Relaxed crystal structures

Ag2HgSnTe4 (I-4), relaxed in r2SCAN:
{"group": "I-4", "cell": {"a": 6.506, "c": 12.862}, "sites": [["Ag", "2a", 0, 0, 0], ["Sn", "2b", 0, 0, 0.5], ["Ag", "2c", 0, 0.5, 0.25], ["Hg", "2d", 0, 0.5, 0.75], ["Te", "8g", 0.2464, 0.255, 0.1243]]}
